Relaxed structures: Co2NiCu3Sn6

Hydrostatic pressure was applied to Co2NiCu3Sn6. The atoms and the lattice relaxed at each pressure.

Co2NiCu3Sn6 (R-3), relaxed in N12 (VASP):
{"group": "R-3", "cell": {"a": 6.863, "c": 15.212}, "sites": [["Co", "6c", 0, 0, 0.1671], ["Cu", "3a", 0, 0, 0], ["Cu", "6c", 0, 0, 0.3343], ["Ni", "3b", 0, 0, 0.5], ["Sn", "18f", 0.0003, 0.3371, 0.5768]]}

Co2NiCu3Sn6 (R-3), relaxed in HSE06 (our DFT code):
{"group": "R-3", "cell": {"a": 6.928, "c": 15.29}, "sites": [["Co", "6c", 0, 0, 0.1671], ["Cu", "3a", 0, 0, 0], ["Cu", "6c", 0, 0, 0.3343], ["Ni", "3b", 0, 0, 0.5], ["Sn", "18f", 0.0007, 0.3385, 0.5749]]}

Co2NiCu3Sn6 (R-3), at 4 GPa, relaxed in r2SCAN (our DFT code):
{"group": "R-3", "cell": {"a": 6.87, "c": 15.005}, "sites": [["Co", "6c", 0, 0, 0.1671], ["Cu", "3a", 0, 0, 0], ["Cu", "6c", 0, 0, 0.3341], ["Ni", "3b", 0, 0, 0.5], ["Sn", "18f", 0.0003, 0.3368, 0.5769]]}

Co2NiCu3Sn6 (R-3), at 4 GPa, relaxed in PBEsol (our DFT code):
{"group": "R-3", "cell": {"a": 6.836, "c": 14.921}, "sites": [["Co", "6c", 0, 0, 0.1671], ["Cu", "3a", 0, 0, 0], ["Cu", "6c", 0, 0, 0.3341], ["Ni", "3b", 0, 0, 0.5], ["Sn", "18f", 0.0003, 0.3366, 0.5773]]}

Co2NiCu3Sn6 (R-3), at 4 GPa, relaxed in N12 (VASP):
{"group": "R-3", "cell": {"a": 6.784, "c": 15.052}, "sites": [["Co", "6c", 0, 0, 0.1671], ["Cu", "3a", 0, 0, 0], ["Cu", "6c", 0, 0, 0.3343], ["Ni", "3b", 0, 0, 0.5], ["Sn", "18f", 0.0002, 0.3368, 0.5774]]}

Co2NiCu3Sn6 (R-3), at 4 GPa, relaxed in HSE06 (our DFT code):
{"group": "R-3", "cell": {"a": 6.845, "c": 15.12}, "sites": [["Co", "6c", 0, 0, 0.1671], ["Cu", "3a", 0, 0, 0], ["Cu", "6c", 0, 0, 0.3343], ["Ni", "3b", 0, 0, 0.5], ["Sn", "18f", 0.0006, 0.3381, 0.5757]]}

Co2NiCu3Sn6 (R-3), at 8 GPa, relaxed in r2SCAN (our DFT code):
{"group": "R-3", "cell": {"a": 6.802, "c": 14.87}, "sites": [["Co", "6c", 0, 0, 0.1671], ["Cu", "3a", 0, 0, 0], ["Cu", "6c", 0, 0, 0.3341], ["Ni", "3b", 0, 0, 0.5], ["Sn", "18f", 0.0003, 0.3365, 0.5774]]}

Co2NiCu3Sn6 (R-3), at 8 GPa, relaxed in PBEsol (our DFT code):
{"group": "R-3", "cell": {"a": 6.77, "c": 14.793}, "sites": [["Co", "6c", 0, 0, 0.1671], ["Cu", "3a", 0, 0, 0], ["Cu", "6c", 0, 0, 0.3341], ["Ni", "3b", 0, 0, 0.5], ["Sn", "18f", 0.0002, 0.3364, 0.5778]]}

Co2NiCu3Sn6 (R-3), at 8 GPa, relaxed in N12 (VASP):
{"group": "R-3", "cell": {"a": 6.717, "c": 14.916}, "sites": [["Co", "6c", 0, 0, 0.1671], ["Cu", "3a", 0, 0, 0], ["Cu", "6c", 0, 0, 0.3343], ["Ni", "3b", 0, 0, 0.5], ["Sn", "18f", 0.0002, 0.3366, 0.5779]]}

Co2NiCu3Sn6 (R-3), at 8 GPa, relaxed in HSE06 (our DFT code):
{"group": "R-3", "cell": {"a": 6.775, "c": 14.98}, "sites": [["Co", "6c", 0, 0, 0.167], ["Cu", "3a", 0, 0, 0], ["Cu", "6c", 0, 0, 0.3343], ["Ni", "3b", 0, 0, 0.5], ["Sn", "18f", 0.0004, 0.3377, 0.5764]]}

Co2NiCu3Sn6 (R-3), at 12 GPa, relaxed in r2SCAN (our DFT code):
{"group": "R-3", "cell": {"a": 6.743, "c": 14.753}, "sites": [["Co", "6c", 0, 0, 0.1671], ["Cu", "3a", 0, 0, 0], ["Cu", "6c", 0, 0, 0.3341], ["Ni", "3b", 0, 0, 0.5], ["Sn", "18f", 0.0002, 0.3363, 0.5778]]}

Co2NiCu3Sn6 (R-3), at 12 GPa, relaxed in PBEsol (our DFT code):
{"group": "R-3", "cell": {"a": 6.711, "c": 14.681}, "sites": [["Co", "6c", 0, 0, 0.1671], ["Cu", "3a", 0, 0, 0], ["Cu", "6c", 0, 0, 0.3341], ["Ni", "3b", 0, 0, 0.5], ["Sn", "18f", 0.0002, 0.3362, 0.5781]]}

Co2NiCu3Sn6 (R-3), at 12 GPa, relaxed in N12 (VASP):
{"group": "R-3", "cell": {"a": 6.66, "c": 14.797}, "sites": [["Co", "6c", 0, 0, 0.1671], ["Cu", "3a", 0, 0, 0], ["Cu", "6c", 0, 0, 0.3343], ["Ni", "3b", 0, 0, 0.5], ["Sn", "18f", 0.0001, 0.3364, 0.5783]]}

Co2NiCu3Sn6 (R-3), at 12 GPa, relaxed in HSE06 (our DFT code):
{"group": "R-3", "cell": {"a": 6.713, "c": 14.86}, "sites": [["Co", "6c", 0, 0, 0.167], ["Cu", "3a", 0, 0, 0], ["Cu", "6c", 0, 0, 0.3343], ["Ni", "3b", 0, 0, 0.5], ["Sn", "18f", 0.0003, 0.3375, 0.5769]]}

Co2NiCu3Sn6 (R-3), at 16 GPa, relaxed in r2SCAN (our DFT code):
{"group": "R-3", "cell": {"a": 6.69, "c": 14.649}, "sites": [["Co", "6c", 0, 0, 0.167], ["Cu", "3a", 0, 0, 0], ["Cu", "6c", 0, 0, 0.3341], ["Ni", "3b", 0, 0, 0.5], ["Sn", "18f", 0.0002, 0.3362, 0.5781]]}

Co2NiCu3Sn6 (R-3), at 16 GPa, relaxed in PBEsol (our DFT code):
{"group": "R-3", "cell": {"a": 6.659, "c": 14.581}, "sites": [["Co", "6c", 0, 0, 0.167], ["Cu", "3a", 0, 0, 0], ["Cu", "6c", 0, 0, 0.3341], ["Ni", "3b", 0, 0, 0.5], ["Sn", "18f", 0.0001, 0.3361, 0.5785]]}

Co2NiCu3Sn6 (R-3), at 16 GPa, relaxed in N12 (VASP):
{"group": "R-3", "cell": {"a": 6.608, "c": 14.692}, "sites": [["Co", "6c", 0, 0, 0.167], ["Cu", "3a", 0, 0, 0], ["Cu", "6c", 0, 0, 0.3342], ["Ni", "3b", 0, 0, 0.5], ["Sn", "18f", 0.0001, 0.3362, 0.5786]]}

Co2NiCu3Sn6 (R-3), at 16 GPa, relaxed in HSE06 (our DFT code):
{"group": "R-3", "cell": {"a": 6.659, "c": 14.755}, "sites": [["Co", "6c", 0, 0, 0.167], ["Cu", "3a", 0, 0, 0], ["Cu", "6c", 0, 0, 0.3343], ["Ni", "3b", 0, 0, 0.5], ["Sn", "18f", 0.0003, 0.3373, 0.5773]]}
